Relaxed structures: P4/mmm TaRu(101) on F-43m InSb(100)

6 cells of TaRu(101) on 4 of InSb(100), with [010] along [01-1]; the film is strained by +1.5% and +1.2% in the plane and −1.4% along its normal. The learned potential PET-MAD placed the film on the substrate, for up to three pairs of terminations. DFT then relaxed up to 6 Å on each side of the interface, with the rest of the substrate held and the rest of the film rigid, and the same atoms of each slab alone.

The interface (28 In, 36 Ru, 28 Sb and 36 Ta atoms), relaxed in r2SCAN+rVV10:
128
Lattice="0 9.2313 0 -9.2313 0 0 0 0 46.08" pbc="T T F"
In -6.904 2.287 6.592
Sb -4.215 2.307 6.569
Sb -0.364 2.307 6.567
Sb -8.83 6.923 6.569
Sb -4.979 6.922 6.567
In -2.288 6.902 6.592
In -9.229 4.613 8.262
In -4.61 4.614 8.264
In -9.226 9.23 8.264
In -4.613 9.229 8.262
Sb -6.919 0.013 9.921
Sb -6.92 4.602 9.918
Sb -2.303 4.629 9.921
Sb -2.304 9.218 9.918
In -6.923 2.308 11.535
In -2.308 2.308 11.535
In -6.923 6.923 11.535
In -2.308 6.923 11.535
Sb -4.616 2.308 13.166
Sb 0 2.308 13.166
Sb -4.616 6.923 13.166
Sb 0 6.923 13.166
In -4.616 0 14.798
In 0 0 14.798
In -4.616 4.616 14.798
In 0 4.616 14.798
Sb -6.923 0 16.43
Sb -2.308 0 16.43
Sb -6.923 4.616 16.43
Sb -2.308 4.616 16.43
In -6.923 2.308 18.062
In -2.308 2.308 18.062
In -6.923 6.923 18.062
In -2.308 6.923 18.062
Sb -4.616 2.308 19.694
Sb 0 2.308 19.694
Sb -4.616 6.923 19.694
Sb 0 6.923 19.694
In -4.616 0 21.326
In 0 0 21.326
In -4.616 4.616 21.326
In 0 4.616 21.326
Sb -6.935 0.051 22.908
Sb -6.893 4.427 22.927
Sb -2.337 4.782 23.037
Sb -2.283 9.05 23.011
In -6.52 6.867 24.275
In -2.131 2.282 24.387
In -6.84 2.194 24.815
In -2.08 6.942 25.115
In -0.07 2.821 26.204
Sb -8.67 5.834 26.195
In -4.72 7.451 26.318
Sb -8.693 8.942 26.293
Sb -4.498 1.269 26.369
Sb -4.821 4.386 26.45
Ta -7.281 1.329 28.333
Ta -7.276 4.36 28.269
Ta -7.268 7.426 28.373
Ta -2.574 1.314 28.517
Ta -2.64 4.38 28.488
Ta -2.608 7.448 28.458
Ru -5.002 2.804 28.624
Ru -5.008 8.991 28.626
Ru -4.991 5.918 28.663
Ru -0.534 5.918 28.691
Ru -0.53 9.006 28.722
Ru -0.469 2.862 28.787
Ru -7.304 8.999 30.55
Ru -7.288 2.846 30.575
Ru -2.747 2.847 30.648
Ru -7.312 5.902 30.561
Ru -2.732 5.921 30.634
Ru -2.735 8.989 30.638
Ta -4.965 1.288 30.822
Ta -0.257 1.3 30.829
Ta -4.965 4.377 30.826
Ta -0.276 4.4 30.823
Ta -4.958 7.461 30.813
Ta -0.276 7.452 30.794
Ta -6.821 1.308 32.9
Ta -2.203 1.301 32.906
Ta -6.819 4.378 32.894
Ta -2.202 4.38 32.907
Ta -6.826 7.456 32.896
Ta -2.195 7.453 32.894
Ru -9.053 2.844 33.105
Ru -4.453 2.837 33.133
Ru -9.045 5.922 33.112
Ru -4.456 5.92 33.121
Ru -9.048 8.996 33.104
Ru -4.456 8.992 33.122
Ta -9.049 1.302 35.21
Ta -4.433 1.302 35.21
Ru -6.741 2.841 35.21
Ru -2.125 2.841 35.21
Ta -9.049 4.38 35.21
Ta -4.433 4.38 35.21
Ru -6.741 5.918 35.21
Ru -2.125 5.918 35.21
Ta -9.049 7.457 35.21
Ta -4.433 7.457 35.21
Ru -6.741 8.995 35.21
Ru -2.125 8.995 35.21
Ru -8.989 2.843 37.439
Ru -4.374 2.843 37.439
Ru -8.989 5.92 37.439
Ru -4.374 5.92 37.439
Ru -8.989 8.997 37.439
Ru -4.374 8.997 37.439
Ta -6.69 1.303 37.473
Ta -2.075 1.303 37.473
Ta -6.69 4.38 37.473
Ta -2.075 4.38 37.473
Ta -6.69 7.458 37.473
Ta -2.075 7.458 37.473
Ru -6.677 2.842 39.483
Ru -2.062 2.842 39.483
Ru -6.677 5.92 39.483
Ru -2.062 5.92 39.483
Ru -6.677 8.997 39.483
Ru -2.062 8.997 39.483
Ta -9 1.305 39.669
Ta -4.384 1.305 39.669
Ta -9 4.383 39.669
Ta -4.384 4.383 39.669
Ta -9 7.46 39.669
Ta -4.384 7.46 39.669

The strained slab of P4/mmm TaRu(101) alone (36 Ru and 36 Ta atoms), relaxed in r2SCAN+rVV10:
72
Lattice="0 9.2313 0 -9.2313 0 0 0 0 25.6" pbc="T T F"
Ta -7.165 1.306 7.195
Ta -2.549 1.306 7.195
Ta -7.165 4.383 7.195
Ta -2.549 4.383 7.195
Ta -7.165 7.46 7.195
Ta -2.549 7.46 7.195
Ru -4.849 2.845 7.405
Ru -0.234 2.845 7.405
Ru -4.849 5.922 7.405
Ru -0.234 5.922 7.405
Ru -4.849 8.999 7.405
Ru -0.234 8.999 7.405
Ta -4.859 1.306 9.413
Ta -0.243 1.306 9.413
Ru -7.173 2.845 9.415
Ru -2.557 2.845 9.415
Ta -4.859 4.383 9.413
Ta -0.243 4.383 9.413
Ru -7.173 5.922 9.415
Ru -2.557 5.922 9.415
Ta -4.859 7.46 9.413
Ta -0.243 7.46 9.413
Ru -7.173 8.999 9.415
Ru -2.557 8.999 9.415
Ru -4.853 2.845 11.553
Ru -0.237 2.845 11.553
Ru -4.853 5.922 11.553
Ru -0.237 5.922 11.553
Ru -4.853 8.999 11.553
Ru -0.237 8.999 11.553
Ta -7.116 1.306 11.739
Ta -2.5 1.306 11.739
Ta -7.116 4.383 11.739
Ta -2.5 4.383 11.739
Ta -7.116 7.46 11.739
Ta -2.5 7.46 11.739
Ta -8.945 1.306 13.907
Ta -4.33 1.306 13.907
Ru -6.638 2.845 13.907
Ru -2.022 2.845 13.907
Ta -8.945 4.383 13.907
Ta -4.33 4.383 13.907
Ru -6.638 5.922 13.907
Ru -2.022 5.922 13.907
Ta -8.945 7.461 13.907
Ta -4.33 7.461 13.907
Ru -6.638 8.999 13.907
Ru -2.022 8.999 13.907
Ru -8.886 2.847 16.137
Ru -4.27 2.847 16.137
Ru -8.886 5.924 16.137
Ru -4.27 5.924 16.137
Ru -8.886 9.001 16.137
Ru -4.27 9.001 16.137
Ta -6.587 1.307 16.17
Ta -1.971 1.307 16.17
Ta -6.587 4.384 16.17
Ta -1.971 4.384 16.17
Ta -6.587 7.462 16.17
Ta -1.971 7.462 16.17
Ru -6.574 2.846 18.18
Ru -1.958 2.846 18.18
Ru -6.574 5.923 18.18
Ru -1.958 5.923 18.18
Ru -6.574 9.001 18.18
Ru -1.958 9.001 18.18
Ta -8.897 1.309 18.366
Ta -4.281 1.309 18.366
Ta -8.897 4.386 18.366
Ta -4.281 4.386 18.366
Ta -8.897 7.463 18.366
Ta -4.281 7.463 18.366

The interface (28 In, 36 Ru, 28 Sb and 36 Ta atoms), relaxed in r2SCAN+rVV10:
128
Lattice="0 9.2313 0 -9.2313 0 0 0 0 48" pbc="T T F"
Sb -9.226 2.305 6.517
Sb -4.61 6.92 6.517
In -9.227 0.554 8.625
In -9.225 4.045 8.629
In -4.611 5.17 8.625
In -4.609 8.661 8.629
Sb -6.917 0.003 10.153
Sb -2.305 0.004 10.155
Sb -6.92 4.62 10.155
Sb -2.301 4.619 10.153
In -6.903 2.314 11.814
In -2.329 2.313 11.812
In -6.944 6.929 11.812
In -2.288 6.929 11.814
Sb -4.616 2.308 13.436
Sb 0 2.308 13.436
Sb -4.616 6.923 13.436
Sb 0 6.923 13.436
In -4.616 0 15.067
In 0 0 15.067
In -4.616 4.616 15.067
In 0 4.616 15.067
Sb -6.923 0 16.699
Sb -2.308 0 16.699
Sb -6.923 4.616 16.699
Sb -2.308 4.616 16.699
In -6.923 2.308 18.331
In -2.308 2.308 18.331
In -6.923 6.923 18.331
In -2.308 6.923 18.331
Sb -4.616 2.308 19.963
Sb 0 2.308 19.963
Sb -4.616 6.923 19.963
Sb 0 6.923 19.963
In -4.616 0 21.595
In 0 0 21.595
In -4.616 4.616 21.595
In 0 4.616 21.595
Sb -6.923 0 23.227
Sb -2.308 0 23.227
Sb -6.923 4.616 23.227
Sb -2.308 4.616 23.227
In -6.925 2.257 24.769
In -2.308 2.345 24.787
In -2.309 6.881 24.957
In -6.923 7.007 25.012
Sb -9.228 2.261 26.362
Sb -4.621 2.26 26.36
Sb -4.577 6.97 26.705
Sb -0.04 6.972 26.703
In -8.536 4.498 28.069
In -5.312 4.494 28.069
In -3.851 0.25 28.265
In -0.767 0.249 28.265
Sb -2.309 4.149 28.397
Sb -6.925 0.448 28.457
Ta -6.925 2.833 30.348
Ta -3.837 2.798 30.447
Ta -0.781 2.798 30.447
Ta -3.868 7.33 30.471
Ta -0.75 7.33 30.472
Ta -6.925 7.372 30.45
Ru -8.479 0.54 30.629
Ru -5.371 0.539 30.629
Ru -2.309 0.5 30.605
Ru -8.452 5.19 30.699
Ru -5.398 5.191 30.699
Ru -2.309 5.312 30.761
Ru -8.44 2.823 32.59
Ru -5.41 2.823 32.59
Ru -2.309 2.847 32.566
Ru -8.461 7.479 32.596
Ru -5.389 7.479 32.596
Ru -2.309 7.483 32.634
Ta -6.925 0.464 32.82
Ta -3.841 0.46 32.81
Ta -0.777 0.46 32.81
Ta -3.859 5.046 32.827
Ta -0.759 5.045 32.828
Ta -6.925 5.064 32.824
Ta -6.926 2.338 34.892
Ta -3.851 2.335 34.902
Ta -0.769 2.335 34.902
Ta -6.926 6.956 34.909
Ta -3.85 6.954 34.908
Ta -0.77 6.954 34.908
Ru -8.462 4.571 35.116
Ru -5.39 4.571 35.116
Ru -2.31 4.565 35.113
Ru -8.469 9.2 35.112
Ru -5.383 9.2 35.112
Ru -2.31 9.207 35.111
Ru -8.464 2.262 37.212
Ru -5.387 2.262 37.212
Ru -2.31 2.262 37.212
Ta -6.926 4.57 37.212
Ta -3.849 4.57 37.212
Ta -0.772 4.57 37.212
Ru -8.464 6.878 37.212
Ru -5.387 6.878 37.212
Ru -2.31 6.878 37.212
Ta -6.926 9.185 37.212
Ta -3.849 9.185 37.212
Ta -0.772 9.185 37.212
Ru -8.466 4.511 39.441
Ru -5.389 4.511 39.441
Ru -2.312 4.511 39.441
Ru -8.466 9.126 39.441
Ru -5.389 9.126 39.441
Ru -2.312 9.126 39.441
Ta -6.927 2.211 39.475
Ta -3.85 2.211 39.475
Ta -0.773 2.211 39.475
Ta -6.927 6.827 39.475
Ta -3.85 6.827 39.475
Ta -0.773 6.827 39.475
Ru -8.466 2.198 41.485
Ru -5.389 2.198 41.485
Ru -2.312 2.198 41.485
Ru -8.466 6.814 41.485
Ru -5.389 6.814 41.485
Ru -2.312 6.814 41.485
Ta -6.929 4.521 41.671
Ta -3.852 4.521 41.671
Ta -0.775 4.521 41.671
Ta -6.929 9.137 41.671
Ta -3.852 9.137 41.671
Ta -0.775 9.137 41.671
